Relaxed structures: W3Ca on amorphous ZrO2

The learned potential PET-MAD made the oxide and the electrode by melting and quenching. DFT then relaxed the atoms toward forces of 0.1 eV/Å.

A periodic stack of oxide and electrode (Ca13O84W40Zr42), relaxed in r2SCAN:
179
Lattice="10.5 0 0 0 10.5 0 0 0 25.5617" pbc="T T T"
Zr 0.071 10.372 0.104
Zr 3.397 0.242 0.279
Zr 7.42 2.3 0.348
Zr 3.294 3.62 0.482
O 5.258 6.822 0.881
O 7.104 4.277 1.026
O 6.9 9.476 1.09
O 1.45 2.998 1.202
Zr 10.151 7.16 1.174
O 4.175 9.091 1.189
O 4.395 1.879 1.487
O 9.414 3.135 1.475
O 1.88 0.234 1.618
O 3.475 5.122 1.846
O 1.529 7.412 1.963
O 10.028 0.451 2.131
Zr 3.648 7.361 2.167
O 7.354 1.747 2.319
O 9.146 5.838 2.539
Zr 8.09 10.179 2.455
O 9.252 8.389 2.668
Zr 0.559 2.188 2.837
Zr 8.07 4.118 2.889
Zr 0.932 9.341 2.925
Zr 5.461 1.562 3.316
O 5.89 3.618 3.546
O 6.349 10.215 3.616
O 2.244 3.126 3.692
O 4.808 6.706 3.664
Zr 3.965 4.689 3.869
O 2.734 8.591 3.993
O 9.734 3.266 4.074
Zr 8.947 6.981 4.322
O 1.049 0.694 4.38
O 3.924 0.789 4.391
O 8.861 10.474 4.513
O 7.582 5.337 4.564
O 0.01 8.392 4.803
O 2.637 5.609 5.009
O 7.411 8.008 5.203
O 6.547 1.768 5.299
Zr 2.692 2.218 5.454
O 10.33 5.881 5.457
Zr 5.629 6.929 5.511
Zr 1.577 7.2 5.588
Zr 7.088 10.335 5.57
O 4.303 3.426 5.699
Zr 6.424 3.865 5.749
Zr 3.521 9.698 5.664
Zr 10.327 10.367 5.926
Zr 10.213 3.84 6.012
O 3.795 7.591 6.331
O 1.642 9.164 6.572
O 5.452 9.578 6.552
O 10.414 1.722 6.676
O 1.716 3.541 6.741
O 8.364 3.724 6.733
O 2.971 0.797 6.869
O 5.918 5.559 6.987
Ca 3.468 5.051 7.22
O 8.443 10.286 7.155
Ca 8.694 1.974 8.235
Ca 1.851 1.968 8.51
Ca 3.021 8.405 8.46
Ca 6.75 9.403 8.678
Ca 6.699 5.516 9.1
Ca 0.415 5.937 9.446
Ca 5.371 2.421 10.293
Ca 10.451 9.933 10.482
W 10.441 2.89 10.873
W 5.306 7.802 11.109
W 3.778 5.47 11.247
W 3.91 10.156 11.322
W 8.829 4.85 11.403
W 2.469 7.615 11.434
W 8.034 7.412 11.608
W 8.321 1.756 11.733
W 7.127 9.821 11.776
W 2.671 1.949 11.886
W 1.423 4.634 12.217
W 0.129 6.999 12.592
W 6.916 3.77 12.933
W 1.768 9.557 13.046
W 5.703 1.045 13.053
W 0.393 1.628 13.094
W 4.196 3.795 13.107
W 5.796 6.231 13.212
W 9.502 9.393 13.315
W 4.553 8.879 13.438
W 9.719 3.989 13.603
W 2.848 6.583 13.748
W 8.322 6.35 13.915
W 3.302 0.967 14.201
W 8.291 1.38 14.303
W 7.247 8.87 14.421
W 2.064 3.32 14.682
W 5.453 2.649 15.069
W 0.378 8.228 15.181
W 0.859 0.409 15.322
W 0.659 5.463 15.262
W 5.154 7.45 15.433
W 8.003 3.742 15.568
W 3.881 5.111 15.589
W 3.081 9.191 15.662
W 5.791 0.099 15.759
W 8.781 10.247 16.233
W 10.189 2.667 16.29
W 2.301 6.905 16.569
W 7.462 1.679 17.123
Ca 8.323 7.042 17.074
Ca 3.575 1.925 17.416
Zr 0.487 5.139 18.215
Ca 0.89 9.22 18.168
O 0.388 3.05 18.254
O 1.629 6.97 18.459
Ca 5 8.049 18.554
O 9.475 6.224 18.986
O 7.391 8.015 19.003
O 4.942 3.248 19.107
O 7.494 1.706 19.236
Zr 7.465 10.081 19.205
O 2.958 9.015 19.296
Zr 9.612 2.029 19.405
O 9.71 10.345 19.566
O 2.81 1.73 19.665
O 1.862 4.973 20.007
O 5.491 9.892 19.956
Zr 6.627 3.359 20.194
O 4.385 6.334 20.203
Zr 3.349 3.652 20.292
Zr 2.527 7.065 20.318
Zr 3.54 0.01 20.453
O 8.902 3.57 20.495
Zr 8.289 6.899 20.458
O 7.08 5.282 20.735
O 1.219 8.361 21.207
Zr 10.404 9.895 21.429
O 7.536 0.034 21.522
O 10.338 1.528 21.506
O 4.993 3.982 21.601
O 6.584 7.652 21.638
O 9.077 8.386 21.564
O 3.917 8.671 21.693
O 4.758 0.866 22
O 1.977 0.062 22.101
O 7.091 2.586 22.12
Zr 5.396 6.075 22.057
O 2.86 3.014 22.179
Zr 5.804 9.484 22.192
O 2.638 6.464 22.446
Zr 8.567 4.14 22.49
O 9.353 6.066 22.478
Zr 1.341 1.957 22.861
O 0.154 3.821 23.013
Zr 2.464 8.681 23.138
Zr 4.865 2.523 23.174
Zr 8.034 0.874 23.31
O 6.872 5.053 23.285
Zr 0.978 5.724 23.363
O 9.74 10.118 23.382
O 0.669 7.686 23.695
Zr 8.907 7.963 23.662
O 7.172 9.382 23.777
O 5.096 6.9 23.861
O 4.437 9.553 24.15
O 8.605 3.034 24.305
O 6.288 1.517 24.396
O 3.317 1.862 24.496
O 0.555 1.728 24.658
O 1.984 4.504 24.741
O 4.881 3.982 24.771
O 1.887 9.79 24.764
O 7.568 7.087 24.985
Zr 6.248 5.543 25.173
O 10.244 5.668 25.216
Zr 0.018 3.595 25.378
Zr 5.811 8.514 25.359
O 8.605 0.744 25.511
O 9.559 8.616 25.472

A periodic stack of oxide and electrode (Ca13O84W40Zr42), relaxed in r2SCAN:
179
Lattice="10.5 0 0 0 10.5 0 0 0 25.3804" pbc="T T T"
O 0.827 1.116 0.242
O 6.078 1.939 0.572
Zr 2.243 2.554 0.583
O 4.524 6.393 0.627
O 8.598 0.903 0.727
O 6.703 4.682 0.729
O 6.636 9.078 0.904
O 2.117 7.472 1.013
O 7.966 6.951 1.146
Zr 5.078 3.898 1.527
O 9.515 9.192 1.526
O 2.66 4.468 1.603
Zr 5.325 0.207 1.688
O 3.587 1.448 1.729
Zr 8.801 5.236 1.819
O 4.047 9.03 1.828
Zr 10.18 0.774 2.038
O 8.78 3.141 1.95
O 0.222 5.745 2.3
O 1.166 2.297 2.467
Zr 3.986 7.081 2.544
Zr 0.766 7.938 2.529
Zr 7.655 8.489 2.709
O 1.222 9.991 2.793
O 5.847 2.716 2.987
O 6.93 10.392 2.953
O 5.903 7.425 3.165
O 4.732 5.125 3.372
Zr 1.451 4.344 3.536
Zr 2.606 0.906 3.558
O 7.854 5.056 3.6
O 2.284 7.319 3.646
O 9.298 1.142 3.747
O 9.507 7.782 3.659
Zr 8.505 2.95 4.008
O 4.527 0.232 4.087
O 2.958 2.892 4.118
O 10.291 3.742 4.456
Zr 4.954 3.291 4.669
O 7.343 8.678 4.847
Zr 6.467 0.071 4.985
Zr 6.21 6.288 4.97
O 7.085 2.01 5.262
O 2.206 5.039 5.276
O 1.991 0.615 5.483
Zr 9.191 7.817 5.661
O 5.984 4.471 5.922
O 4.653 6.843 5.994
O 4.42 2.051 6.172
Zr 3.874 0.001 6.444
Ca 2.113 2.966 6.425
O 7.778 6.563 6.424
O 0.264 6.823 6.358
Zr 2.294 6.578 6.646
O 9.578 9.502 6.627
O 2.455 8.763 6.9
O 0.14 1.895 7.053
O 6.098 10.356 7.067
Zr 0.825 10.497 7.148
Ca 6.323 2.499 7.44
Ca 9.466 5.454 7.824
Ca 5.721 6.17 8.075
Ca 8.257 9.7 8.438
W 0.073 2.536 8.904
W 2.907 8.862 8.9
W 5.143 10.129 8.882
W 3.222 1.285 9.255
W 1.761 4.641 9.254
W 4.089 3.709 9.96
W 0.713 7.306 9.967
W 1.027 10.429 10.023
W 3.318 6.529 10.13
W 7.714 3.747 10.402
W 5.864 1.861 10.461
W 9.056 1.463 10.711
W 7.997 6.754 10.763
W 5.181 8.214 10.778
W 10.111 4.565 10.911
W 1.517 2.548 11.05
W 6.972 10.14 11.033
W 9.583 9.184 11.331
W 5.484 5.377 11.539
W 3.699 10.413 11.485
W 1.906 8.397 11.882
W 3.96 2.47 12.319
W 2.381 5.254 12.347
W 10.124 6.769 12.361
W 0.784 0.537 12.701
W 6.621 2.385 12.853
W 9.481 2.679 12.879
W 7.789 4.907 12.894
W 7.47 7.984 12.864
W 4.392 7.517 13.097
W 5.708 10.266 13.159
W 8.515 0.242 13.364
W 1.821 3.073 13.641
W 4.774 4.462 13.817
W 2.704 9.376 14.02
W 10.44 4.8 14.091
W 10.223 8.918 14.088
W 1.62 6.961 14.275
W 6.401 6.365 14.526
W 9.02 6.733 14.93
Ca 4.359 1.415 15.439
Ca 0.214 1.228 15.688
Ca 7.601 3.438 15.673
Ca 7.525 9.439 16.073
Ca 2.332 4.577 16.353
Ca 4.326 7.588 16.405
Ca 0.646 8.227 17.164
Ca 7.634 6.201 17.862
O 8.098 0.202 18.107
O 7.79 3.24 18.114
Zr 6.604 1.548 18.317
O 5.321 6.669 18.489
O 2.713 4.942 18.618
O 5.024 2.835 19.103
O 1.35 7.326 19.146
O 0.417 10.087 19.062
Zr 4.62 4.879 19.172
O 7.777 8.16 19.253
O 0.274 3.383 19.42
O 5.59 0.132 19.495
Zr 5.623 8.566 19.46
O 9.445 5.626 19.627
Zr 1.024 5.354 19.789
Zr 8.992 9.923 19.777
Zr 8.725 3.579 19.89
O 2.806 0.369 19.967
O 7.059 5.117 20.272
Zr 1.87 8.972 20.284
Zr 1.051 1.562 20.368
O 9.355 1.475 20.493
O 3.909 8.349 20.515
Zr 4.4 1.483 20.629
O 2.725 2.776 20.666
O 6.88 2.443 20.891
Zr 8.265 6.879 20.955
O 9.812 8.287 21.013
O 4.489 5.301 21.095
O 6.357 7.737 21.365
O 7.763 10.159 21.458
O 1.159 4.907 21.724
O 0.951 10.31 21.683
O 1.928 7.618 21.875
O 8.685 3.839 21.989
Zr 6.255 4.216 22.027
O 4.975 0.374 22.316
Zr 8.098 1.564 22.306
O 0.815 2.339 22.261
O 4.596 2.932 22.331
Zr 3.84 6.97 22.351
Zr 2.584 3.5 22.62
O 9.32 6.384 22.605
Zr 6.297 9.329 22.731
Zr 0.27 7.952 23.001
Zr 10.096 4.582 23.381
O 3.301 5.307 23.374
O 6.335 5.648 23.407
Zr 0.838 0.703 23.614
O 6.808 2.825 23.574
O 4.881 8.089 23.741
O 9.381 2.042 23.85
O 9.86 9.599 23.83
O 7.168 0.329 23.884
O 2.749 1.685 23.863
O 7.5 8.129 23.958
Zr 4.995 1.672 24.103
O 1.869 9.385 24.066
O 0.6 6.395 24.296
O 1.362 3.894 24.455
O 9.067 4.505 25.102
Zr 2.357 5.755 25.143
Zr 6.422 6.697 25.078
Zr 3.357 8.721 25.14
O 4.617 10.434 25.063
O 4.089 3.33 25.166
Zr 8.34 9.596 25.194
Zr 7.987 2.688 25.362

A periodic stack of oxide and electrode (Ca13O84W40Zr42), relaxed in r2SCAN:
179
Lattice="10.5 0 0 0 10.5 0 0 0 25.9162" pbc="T T T"
O 2.485 0.414 0.329
O 4.859 8.912 0.418
Zr 8.658 9.106 0.437
Zr 3.584 7.225 0.488
Zr 6.833 5.691 0.557
O 8.427 2.244 0.694
O 1.006 2.752 0.669
Zr 9.753 4.033 0.71
O 1.942 8.25 1.01
O 10.366 0.024 1.13
Zr 6.357 2.227 1.11
O 7.269 7.726 1.296
O 5.12 6.396 1.622
O 3.143 3.995 1.69
O 0.645 5.072 1.673
O 9.721 7.893 1.669
O 5.155 0.716 1.826
O 6.123 4.125 1.828
O 7.792 10.144 1.904
O 8.329 5.347 2.061
Zr 5.888 9.149 2.346
Zr 1.907 10.086 2.25
Zr 0.901 6.963 2.378
Zr 9.241 1.138 2.602
O 9.651 3.15 2.719
O 2.928 6.579 2.712
Zr 1.582 3.168 2.82
Zr 4.401 5.007 2.95
O 7.249 1.976 3.125
O 3.873 9.311 3.069
O 0.809 1.186 3.291
Zr 8.35 7.192 3.252
Zr 7.724 3.981 3.549
O 1.425 8.679 3.704
O 6.361 7.755 3.76
Zr 4.184 0.931 3.868
O 3.484 2.975 3.939
O 10.234 6.727 4.001
O 6.085 10.3 4.221
O 5.819 4.215 4.256
O 1.143 4.251 4.397
Zr 3.227 7.742 4.547
O 9.147 0.726 4.636
O 8.062 5.647 4.682
O 4.078 5.842 4.857
O 8.563 8.48 4.892
O 2.78 0.349 5.212
Zr 7.214 1.227 5.29
Zr 0.74 0.803 5.466
O 7.941 3.123 5.496
O 5.112 1.799 5.731
Zr 4.487 3.76 5.758
O 1.795 6.937 5.755
Zr 10.339 7.845 5.84
Zr 6.661 8.59 5.768
O 4.497 8.485 6.011
Zr 1.178 4.916 6.229
O 0.506 9.635 6.53
Zr 7.835 4.998 6.581
O 0.882 2.243 6.676
O 6.663 6.8 6.729
O 6.762 10.462 6.829
O 3.002 4.455 6.924
Ca 4.178 0.026 7.059
O 5.917 4.297 7.103
O 9.864 4.467 7.25
Ca 4.41 6.499 7.49
W 9.949 6.224 8.368
W 7.828 7.357 8.372
Ca 0.846 9.326 8.745
Ca 0.177 2.902 8.814
Ca 5.979 3.572 9.18
Ca 7.065 10.371 9.16
W 1.178 6.394 10.422
W 6.216 7.179 10.376
W 8.63 5.603 10.58
W 9.125 8.346 10.612
W 3.562 8.14 10.676
W 4.191 5.563 10.803
W 9.579 0.536 10.905
W 3.214 0.267 11.007
W 8.26 2.867 11.389
W 2.799 3.565 11.386
W 1.117 1.512 11.948
W 0.22 4.336 11.905
W 1.24 9.105 11.917
W 5.583 2.121 11.97
W 6.456 4.898 12
W 5.313 9.722 12.143
W 7.629 0.19 12.456
W 10.185 6.987 12.627
W 7.592 7.652 12.617
W 2.344 6.319 12.72
W 4.954 7.052 12.962
W 3.516 1.46 13.408
W 9.669 2.368 13.529
W 4.403 4.172 13.545
W 8.565 5.007 13.579
W 3.324 9.029 13.586
W 9.747 9.68 13.554
W 1.855 3.517 13.94
W 7.013 2.933 14.042
W 1.444 0.344 14.341
W 5.712 0.728 14.51
W 0.423 5.398 14.713
W 6.213 5.913 14.774
W 1.226 8.082 14.775
W 6.821 8.598 14.87
W 3.216 6.094 15.015
W 8.127 0.572 15.052
W 9.134 7.391 15.133
Ca 3.583 2.703 16.43
Ca 9.726 3.308 16.675
Ca 3.829 9.037 16.797
Ca 10.305 9.926 16.981
Ca 6.697 0.779 17.699
Ca 7.01 6.856 17.707
Ca 1.302 6.341 17.856
O 4.944 10.03 18.627
O 0.429 4.244 18.784
O 3.047 2.205 19.037
O 2.533 8.331 19.121
O 0.197 10.237 19.128
O 3.03 5.483 19.411
O 7.72 5.58 19.396
O 5.774 7.544 19.671
Zr 3.414 0.369 19.843
O 0.009 6.772 19.828
O 7.573 0.384 19.887
Zr 2.055 3.747 19.866
O 8.511 2.862 20.085
Zr 9.409 4.92 20.132
Zr 3.728 7.149 20.345
Zr 0.748 8.582 20.291
Zr 9.623 0.952 20.365
Zr 6.051 9.576 20.361
O 5.195 1.1 20.765
O 0.616 2.388 20.972
Zr 6.719 6.227 21.075
O 1.97 10.26 21.132
Zr 6.878 2.222 21.189
O 4.242 9.136 21.22
O 9.735 9.535 21.346
O 6.185 4.242 21.371
O 2.109 4.445 21.78
O 2.122 7.541 21.812
O 9.504 4.422 22.133
O 6.876 8.568 22.06
O 4.747 6.524 22.259
O 8.355 1.076 22.366
Zr 0.671 3.34 22.809
Zr 2.757 9.355 22.843
Zr 8.63 9.389 23.024
O 6.463 2.537 23.157
O 7.196 5.998 23.19
Zr 2.671 5.938 23.378
Zr 5.82 4.47 23.515
Zr 9.286 5.997 23.496
O 9.784 7.896 23.62
O 3.857 4.299 23.79
O 0.775 5.249 23.815
Zr 5.625 7.988 23.797
O 4.543 9.945 23.791
O 1.323 10.206 23.869
O 1.907 2.389 24.155
O 3.357 7.748 24.201
Zr 7.95 1.89 24.412
O 9.852 2.748 24.461
O 9.162 0.071 24.722
O 7.354 8.644 24.651
O 5.481 6.344 25.014
Zr 0.669 0.967 25.257
O 6.822 3.845 25.252
O 6.515 0.861 25.426
O 8.84 5.524 25.459
O 2.704 5.631 25.513
Zr 4.438 0.328 25.637
Zr 2.866 3.55 25.625
O 4.489 2.418 25.828
